Relaxed structures: VHI

In VHI, every V atom was replaced by Ti, Fe or Ni. Each began in the structure of VHI, and the atoms and the lattice relaxed within its symmetry.

NiHI (P63/mmc), held on the lattice of VHI, spin-polarized, relaxed in PBE (GPAW):
{"group": "P6_3/mmc", "cell": {"a": 4.803, "c": 7.148}, "sites": [["H", "2a", 0, 0, 0], ["I", "2d", "1/3", "2/3", 0.75], ["Ni", "2b", 0, 0, 0.25]]}
